Relaxed structures from a DFT study of a Ge dangling bond (backed by three Ge) near the interface of nitrided GeO2 on Ge(001)

They can include metastable forms and reference structures, such as a clean host or a free molecule. Learned potentials proposed many of the starting structures, and made any amorphous part.

A periodic cell (Ge125H3N8O56, net moment 1 μB), relaxed in HSE06:
192
Lattice="11.3532 0 0 0 11.3532 0 0.4159 -0.037 28.0251" pbc="T T T"
O 5.528 0.057 0.153
O 5.681 5.465 0.226
O 0.145 6.258 0.248
Ge 6.963 6.559 0.816
Ge 4.55 10.054 0.774
Ge 1.228 0.927 0.862
Ge 10.7 10.502 0.859
Ge 4.498 4.397 1.021
Ge 9.571 3.553 1.06
Ge 1.529 7.09 1.071
Ge 7.718 1.913 1.188
Ge 5.896 8.447 2.08
Ge 8.804 -0.003 2.225
Ge 0.189 2.713 2.204
Ge 8.65 5.52 2.249
Ge 0.191 8.684 2.306
Ge 2.988 11.261 2.25
Ge 5.835 2.84 2.383
Ge 2.97 5.658 2.402
Ge 7.337 9.854 3.543
Ge 10.091 7.082 3.562
Ge 4.404 1.347 3.669
Ge 1.557 4.153 3.677
Ge 4.459 7.138 3.67
Ge 10.17 1.364 3.755
Ge 7.244 4.254 3.812
Ge 1.657 9.911 3.806
Ge 0.146 5.643 5.027
Ge 8.697 8.466 5.049
Ge 5.891 11.27 5.01
Ge 2.992 2.767 5.104
Ge 8.706 2.798 5.131
Ge 5.84 5.716 5.142
Ge 3.071 8.481 5.161
Ge 0.215 11.328 5.174
Ge 7.277 1.347 6.484
Ge 4.411 4.233 6.494
Ge 10.112 4.252 6.516
Ge 1.599 7.021 6.484
Ge 7.277 7.114 6.537
Ge 4.49 9.916 6.53
Ge 10.117 9.88 6.507
Ge 1.599 1.397 6.583
Ge 5.849 2.795 7.876
Ge 3.005 5.631 7.942
Ge 8.698 5.675 7.917
Ge 0.194 8.456 7.899
Ge 3.044 11.316 7.935
Ge 8.7 11.313 7.924
Ge 0.169 2.837 7.957
Ge 5.867 8.505 7.977
Ge 4.443 1.395 9.329
Ge 7.257 4.244 9.287
Ge 10.128 7.075 9.339
Ge 1.624 9.864 9.328
Ge 10.095 1.405 9.37
Ge 1.595 4.228 9.38
Ge 4.425 7.064 9.375
Ge 7.297 9.923 9.368
Ge 5.86 -0.005 10.744
Ge 8.646 2.874 10.748
Ge 0.196 11.285 10.72
Ge 3.026 2.788 10.757
Ge 5.865 5.628 10.759
Ge 0.186 5.676 10.764
Ge 3.015 8.48 10.821
Ge 8.712 8.488 10.753
Ge 1.624 1.323 12.144
Ge 7.198 1.473 12.155
Ge 4.444 4.198 12.174
Ge 10.069 4.316 12.161
Ge 1.579 7.048 12.246
Ge 7.297 7.069 12.165
Ge 4.491 9.925 12.194
Ge 10.138 9.885 12.168
Ge 8.68 0.049 13.426
Ge 11.476 2.776 13.405
Ge 3.044 5.582 13.592
Ge 5.914 8.481 13.599
Ge 3.088 11.33 13.629
Ge 5.773 2.799 13.698
Ge 8.7 5.752 13.677
Ge 11.48 8.449 13.673
Ge 1.521 4.09 14.845
Ge 10.052 1.442 14.857
Ge 7.352 10.027 14.902
Ge 7.286 4.239 14.991
Ge 4.477 7.038 14.98
Ge 1.649 9.881 14.968
Ge 4.374 1.374 15.241
Ge 9.99 7.205 15.282
Ge 11.568 0.069 16.146
Ge 0.343 5.696 16.22
Ge 8.731 2.857 16.335
Ge 2.768 8.131 16.314
Ge 6.029 5.788 16.399
Ge 2.508 2.546 16.507
O 1.687 6.772 16.527
Ge 9.047 9.263 16.505
Ge 5.97 11.278 16.484
O 7.234 7.012 16.915
N 1.228 1.307 17.175
H 9.664 3.698 17.201
N 10.465 10.288 17.165
O 4.969 10.186 17.464
O 11.541 4.772 17.75
Ge 7.228 1.597 17.764
O 5.355 5.248 17.941
O 5.695 2.48 18.023
N 2.939 3.613 18.008
O 3.179 8.242 18.018
N 8.079 9.389 18.111
Ge 7.317 7.782 18.501
Ge 4.68 3.775 18.584
Ge 4.536 9.036 18.706
Ge 1.542 0.64 18.827
Ge 1.536 4.464 18.841
Ge 11.092 9.621 18.774
O 1.364 10.25 18.792
O 11.194 7.887 18.901
O 5.729 7.868 19.165
O 3.19 0.949 19.278
N 8.174 1.138 19.314
O 8.346 6.848 19.509
Ge 8.42 10.633 19.477
O 1.853 5.998 19.605
O 8.526 4.034 19.83
O 10.028 10.219 20.035
O 0.425 0.962 20.116
O 0.913 3.599 20.209
Ge 0.465 6.882 20.196
O 4.125 9.718 20.243
O 4.812 3.785 20.328
Ge 3.895 0.022 20.584
Ge 8.435 2.451 20.625
Ge 8.841 5.595 20.576
O 7.219 10.128 20.618
O 5.376 0.883 20.833
O 10.546 5.857 20.834
Ge 11.615 2.328 21.166
Ge 5.376 2.533 21.415
O 1.095 7.862 21.48
O 9.914 2.376 21.575
O 7.085 2.679 21.762
O 2.88 0.104 21.982
O 7.972 5.696 22.095
Ge 7.305 9.999 22.35
O 8.206 8.504 22.544
O 1.219 2.263 22.639
O 4.185 2.581 22.715
Ge 2.78 1.54 22.969
O 5.71 7.338 22.991
H 5.923 10.04 22.954
O 8.336 11.278 22.994
Ge 7.438 7.045 23.063
Ge 1.485 7.467 23.122
O 1.593 5.699 23.338
O 3.054 8.125 23.522
O 11.556 8.325 23.965
Ge 4.47 7.354 24.209
O 2.943 0.929 24.582
O 4.158 5.676 24.594
Ge 8.58 0.058 24.719
O 7.765 6.874 24.743
Ge 2.494 5.188 24.782
O 9.376 1.568 25.097
H 7.201 4.121 25.211
Ge 11.064 9.417 25.229
O 9.396 9.935 25.219
O 2.586 3.528 25.311
O 0.468 10.996 25.254
O 6.954 0.004 25.417
N 8.129 4.227 25.594
O 10.361 5.935 25.733
O 4.9 8.198 25.683
Ge 2.061 0.054 25.808
Ge 8.618 5.921 25.902
O 1.793 6.34 25.884
O 2.669 9.816 26.136
O 5.027 1.945 26.165
Ge 8.895 2.765 26.306
Ge 3.434 2.592 26.581
Ge 11.619 6.715 26.623
O 11.316 8.456 26.681
Ge 6.352 0.957 26.761
Ge 3.896 8.875 26.96
N 2.282 1.258 27.154
O 10.213 3.388 27.293
N 7.749 1.885 27.407
O 8.315 6.822 27.376
O 3.731 3.72 27.88
O 3.104 7.615 27.888

A periodic cell (Ge125H3N8O56, charge -1), relaxed in HSE06:
192
Lattice="11.3532 0 0 0 11.3532 0 0.4159 -0.037 28.0251" pbc="T T T"
O 5.525 0.015 0.169
O 5.656 5.481 0.24
O 0.126 6.228 0.252
Ge 10.521 10.442 0.534
Ge 1.105 0.85 0.834
Ge 6.95 6.562 0.832
Ge 4.512 10.05 0.817
Ge 4.463 4.41 1.024
Ge 9.552 3.544 1.1
Ge 1.47 7.129 1.083
Ge 7.706 1.886 1.238
Ge 5.891 8.461 2.102
Ge 0.191 2.698 2.202
Ge 0.099 8.785 2.216
Ge 2.929 11.298 2.239
Ge 8.867 11.34 2.227
Ge 8.641 5.529 2.265
Ge 5.808 2.851 2.387
Ge 2.927 5.683 2.398
Ge 10.093 7.126 3.536
Ge 7.338 9.901 3.54
Ge 4.372 1.354 3.666
Ge 1.525 4.166 3.677
Ge 4.438 7.145 3.67
Ge 10.145 1.391 3.767
Ge 7.219 4.268 3.818
Ge 1.607 9.908 3.768
Ge 0.124 5.672 5.017
Ge 8.681 8.485 5.036
Ge 5.871 11.286 5.006
Ge 2.968 2.783 5.101
Ge 8.694 2.824 5.138
Ge 5.818 5.731 5.147
Ge 3.039 8.505 5.139
Ge 0.199 11.342 5.163
Ge 7.26 1.365 6.48
Ge 4.391 4.243 6.494
Ge 10.093 4.282 6.516
Ge 1.584 7.04 6.477
Ge 7.265 7.135 6.53
Ge 4.464 9.931 6.518
Ge 10.102 9.896 6.499
Ge 1.58 1.406 6.579
Ge 5.834 2.809 7.875
Ge 0.151 2.855 7.948
Ge 2.987 5.647 7.938
Ge 8.682 5.7 7.918
Ge 0.179 8.474 7.893
Ge 3.028 11.332 7.932
Ge 8.685 11.328 7.918
Ge 5.849 8.522 7.966
Ge 4.429 1.407 9.326
Ge 7.244 4.259 9.283
Ge 10.114 7.095 9.337
Ge 1.609 9.88 9.324
Ge 10.081 1.42 9.364
Ge 1.579 4.241 9.375
Ge 4.411 7.078 9.368
Ge 7.281 9.937 9.361
Ge 5.848 0.008 10.74
Ge 8.633 2.888 10.744
Ge 0.183 11.3 10.717
Ge 3.012 2.801 10.753
Ge 5.853 5.643 10.754
Ge 0.171 5.69 10.76
Ge 3.003 8.494 10.815
Ge 8.699 8.507 10.752
Ge 1.612 1.336 12.141
Ge 7.188 1.484 12.152
Ge 4.435 4.209 12.168
Ge 10.056 4.329 12.158
Ge 1.568 7.061 12.24
Ge 7.285 7.082 12.162
Ge 4.48 9.936 12.19
Ge 10.128 9.9 12.167
Ge 8.67 0.063 13.425
Ge 11.466 2.79 13.403
Ge 3.077 -0.013 13.626
Ge 3.035 5.594 13.583
Ge 5.903 8.494 13.597
Ge 5.763 2.81 13.695
Ge 8.688 5.763 13.674
Ge 11.47 8.461 13.671
Ge 1.518 4.1 14.84
Ge 10.045 1.454 14.855
Ge 7.346 10.037 14.901
Ge 7.276 4.247 14.991
Ge 4.467 7.045 14.974
Ge 1.644 9.889 14.968
Ge 4.368 1.379 15.238
Ge 9.982 7.213 15.277
Ge 11.559 0.077 16.142
Ge 0.338 5.705 16.212
Ge 8.724 2.867 16.335
Ge 2.764 8.137 16.316
Ge 6.017 5.796 16.396
Ge 2.503 2.55 16.5
O 1.669 6.792 16.539
Ge 9.04 9.268 16.504
Ge 5.965 11.284 16.483
O 7.217 7.026 16.911
N 1.219 1.316 17.172
H 9.652 3.709 17.205
N 10.459 10.294 17.163
O 4.978 10.176 17.461
O 11.533 4.772 17.738
Ge 7.227 1.601 17.764
O 5.338 5.258 17.939
O 5.699 2.495 18.024
N 2.932 3.608 18.008
O 3.189 8.236 18.019
N 8.081 9.392 18.117
Ge 7.319 7.783 18.502
Ge 4.673 3.78 18.584
Ge 4.542 9.034 18.708
Ge 1.551 0.639 18.815
Ge 1.523 4.458 18.831
Ge 11.093 9.626 18.766
O 1.367 10.25 18.772
O 11.198 7.893 18.904
O 3.208 0.937 19.242
O 5.737 7.872 19.181
N 8.179 1.142 19.312
O 8.359 6.83 19.48
Ge 8.423 10.637 19.483
O 1.853 5.989 19.589
O 8.554 4.036 19.838
O 10.036 10.228 20.031
O 0.455 0.954 20.123
O 0.873 3.602 20.194
Ge 0.481 6.888 20.194
O 4.132 9.725 20.24
O 4.807 3.788 20.328
Ge 3.904 0.032 20.569
Ge 8.446 2.452 20.627
Ge 8.851 5.604 20.581
O 7.231 10.138 20.633
O 5.384 0.893 20.814
O 10.551 5.885 20.85
Ge 11.625 2.32 21.169
Ge 5.382 2.537 21.414
O 1.159 7.85 21.461
O 9.923 2.352 21.576
O 7.091 2.686 21.754
O 2.874 0.125 21.951
O 7.963 5.705 22.085
Ge 7.314 10.002 22.368
O 8.205 8.5 22.548
O 1.237 2.278 22.636
O 4.197 2.576 22.715
Ge 2.789 1.536 22.98
O 5.714 7.344 23.018
H 5.926 10.039 22.957
O 8.337 11.283 23.016
Ge 7.44 7.042 23.079
Ge 1.507 7.44 23.114
O 1.635 5.671 23.306
O 3.061 8.11 23.549
O 11.544 8.283 23.909
Ge 4.476 7.344 24.244
O 2.966 0.873 24.563
O 4.178 5.655 24.595
Ge 8.597 0.037 24.747
O 7.782 6.853 24.75
Ge 2.52 5.135 24.757
O 9.383 1.548 25.138
Ge 11.081 9.371 25.197
O 9.412 9.897 25.187
O 0.499 10.944 25.162
O 2.631 3.468 25.258
O 6.972 -0.025 25.444
H 7.122 4.088 25.358
N 8.092 4.193 25.622
O 10.343 5.858 25.734
O 4.897 8.18 25.721
Ge 2.056 0.034 25.802
Ge 8.603 5.884 25.923
O 1.784 6.232 25.878
O 2.676 9.803 26.137
O 5.026 1.902 26.184
Ge 8.88 2.742 26.349
Ge 3.431 2.559 26.591
Ge 11.617 6.631 26.612
O 11.348 8.37 26.61
Ge 6.355 0.923 26.791
Ge 3.877 8.859 26.995
N 2.253 1.247 27.141
O 10.195 3.377 27.326
N 7.739 1.861 27.445
O 8.301 6.806 27.382
O 3.731 3.733 27.845
O 3.05 7.583 27.862

A periodic cell (Ge125H3N8O56, charge +1), relaxed in HSE06:
192
Lattice="11.3532 0 0 0 11.3532 0 0.4159 -0.037 28.0251" pbc="T T T"
O 5.53 0.099 0.145
O 5.685 5.457 0.217
O 0.137 6.316 0.259
Ge 4.571 10.069 0.736
Ge 6.96 6.559 0.802
Ge 1.324 1.006 0.872
Ge 9.585 3.571 1.031
Ge 4.498 4.399 1.016
Ge 1.553 7.09 1.066
Ge 7.71 1.964 1.151
Ge 10.781 10.592 1.184
Ge 5.882 8.438 2.06
Ge 0.196 2.735 2.198
Ge 8.647 5.518 2.237
Ge 8.686 11.337 2.188
Ge 3.022 11.24 2.255
Ge 5.829 2.842 2.381
Ge 2.979 5.655 2.405
Ge 0.224 8.628 2.392
Ge 10.076 7.046 3.593
Ge 7.311 9.807 3.562
Ge 4.418 1.34 3.674
Ge 10.212 1.304 3.713
Ge 1.573 4.151 3.684
Ge 4.475 7.122 3.67
Ge 7.259 4.236 3.802
Ge 1.701 9.912 3.845
Ge 0.153 5.618 5.041
Ge 5.886 11.252 5.022
Ge 8.707 2.747 5.104
Ge 3.003 2.756 5.109
Ge 5.857 5.694 5.141
Ge 8.7 8.448 5.067
Ge 3.094 8.449 5.18
Ge 0.233 11.306 5.195
Ge 7.284 1.319 6.486
Ge 4.421 4.221 6.497
Ge 10.12 4.204 6.504
Ge 1.603 7.002 6.494
Ge 7.278 7.093 6.548
Ge 4.496 9.897 6.548
Ge 10.122 9.863 6.518
Ge 1.611 1.391 6.594
Ge 5.858 2.782 7.877
Ge 3.013 5.615 7.949
Ge 8.703 5.639 7.91
Ge 0.2 8.437 7.908
Ge 3.047 11.3 7.944
Ge 8.707 11.296 7.935
Ge 0.176 2.819 7.969
Ge 5.873 8.486 7.992
Ge 4.453 1.378 9.331
Ge 7.262 4.225 9.294
Ge 10.134 7.045 9.335
Ge 1.628 9.846 9.336
Ge 10.1 1.388 9.38
Ge 1.604 4.213 9.387
Ge 4.428 7.047 9.386
Ge 7.304 9.905 9.378
Ge 0.201 11.268 10.727
Ge 5.867 11.332 10.75
Ge 3.035 2.772 10.76
Ge 8.652 2.859 10.756
Ge 5.871 5.612 10.766
Ge 0.195 5.66 10.77
Ge 3.02 8.465 10.83
Ge 8.719 8.462 10.752
Ge 1.63 1.307 12.147
Ge 7.202 1.459 12.162
Ge 4.448 4.184 12.181
Ge 10.075 4.302 12.166
Ge 7.303 7.053 12.171
Ge 4.496 9.911 12.201
Ge 10.142 9.865 12.169
Ge 1.585 7.034 12.254
Ge 8.684 0.032 13.427
Ge 11.482 2.761 13.408
Ge 3.049 5.569 13.602
Ge 5.919 8.468 13.603
Ge 3.094 11.319 13.635
Ge 5.777 2.787 13.704
Ge 8.709 5.739 13.682
Ge 11.484 8.435 13.678
Ge 10.057 1.427 14.857
Ge 1.519 4.079 14.85
Ge 7.353 10.017 14.905
Ge 7.292 4.228 14.994
Ge 4.484 7.028 14.986
Ge 1.651 9.87 14.97
Ge 4.375 1.367 15.248
Ge 9.993 7.197 15.289
Ge 11.573 0.06 16.151
Ge 0.344 5.687 16.228
Ge 8.737 2.844 16.336
Ge 2.77 8.122 16.316
Ge 6.04 5.78 16.403
Ge 2.508 2.541 16.515
O 1.703 6.751 16.515
Ge 9.05 9.258 16.507
Ge 5.971 11.27 16.489
O 7.25 6.998 16.921
N 1.232 1.298 17.179
H 9.675 3.683 17.199
N 10.468 10.282 17.168
O 4.958 10.187 17.464
Ge 7.226 1.593 17.765
O 11.545 4.772 17.762
O 5.365 5.243 17.943
O 5.69 2.472 18.017
N 2.942 3.617 18.008
O 3.167 8.244 18.02
N 8.075 9.387 18.107
Ge 7.314 7.781 18.503
Ge 4.683 3.771 18.582
Ge 4.528 9.035 18.706
Ge 1.533 0.64 18.837
Ge 11.089 9.618 18.78
O 1.359 10.249 18.808
Ge 1.544 4.471 18.85
O 11.187 7.883 18.9
O 5.72 7.864 19.154
O 3.176 0.956 19.302
N 8.169 1.137 19.317
O 8.333 6.867 19.54
Ge 8.416 10.631 19.473
O 1.85 6.006 19.621
O 8.501 4.036 19.827
O 10.02 10.214 20.038
O 0.401 0.969 20.111
O 0.941 3.598 20.222
Ge 0.449 6.879 20.199
O 4.118 9.715 20.246
O 4.816 3.783 20.327
Ge 3.89 0.017 20.593
Ge 8.426 2.454 20.625
Ge 8.83 5.592 20.578
O 7.205 10.123 20.604
O 5.37 0.879 20.846
O 10.538 5.838 20.826
Ge 11.605 2.336 21.163
Ge 5.373 2.532 21.415
O 1.04 7.877 21.493
O 9.906 2.397 21.574
O 7.081 2.676 21.77
O 2.884 0.095 22.004
O 7.976 5.696 22.109
Ge 7.287 10.004 22.334
O 8.198 8.517 22.547
O 1.205 2.256 22.64
O 4.177 2.591 22.714
H 5.909 10.047 22.946
Ge 2.773 1.551 22.956
O 5.7 7.338 22.97
O 8.321 11.287 22.976
Ge 7.43 7.055 23.05
Ge 1.46 7.499 23.128
O 1.543 5.735 23.377
O 3.042 8.144 23.503
O 11.564 8.368 24.014
Ge 4.457 7.367 24.18
O 2.929 0.978 24.592
O 4.131 5.698 24.593
Ge 8.559 0.08 24.695
O 7.742 6.897 24.74
Ge 2.464 5.237 24.806
H 7.301 4.149 25.048
O 9.365 1.586 25.068
O 9.377 9.971 25.234
O 2.546 3.578 25.344
Ge 11.046 9.467 25.253
O 0.441 11.049 25.32
O 6.936 0.032 25.403
N 8.163 4.258 25.561
O 10.369 6.014 25.735
O 4.892 8.213 25.658
Ge 2.062 0.077 25.801
Ge 8.624 5.957 25.882
O 1.799 6.411 25.92
O 5.024 1.986 26.149
O 2.656 9.834 26.127
Ge 8.905 2.79 26.27
Ge 3.431 2.625 26.562
Ge 11.614 6.796 26.636
Ge 6.346 0.994 26.741
O 11.298 8.541 26.737
Ge 3.902 8.901 26.928
N 2.301 1.273 27.152
O 10.222 3.405 27.271
N 7.75 1.923 27.379
O 8.316 6.831 27.373
O 3.716 3.712 27.902
O 3.132 7.674 27.927
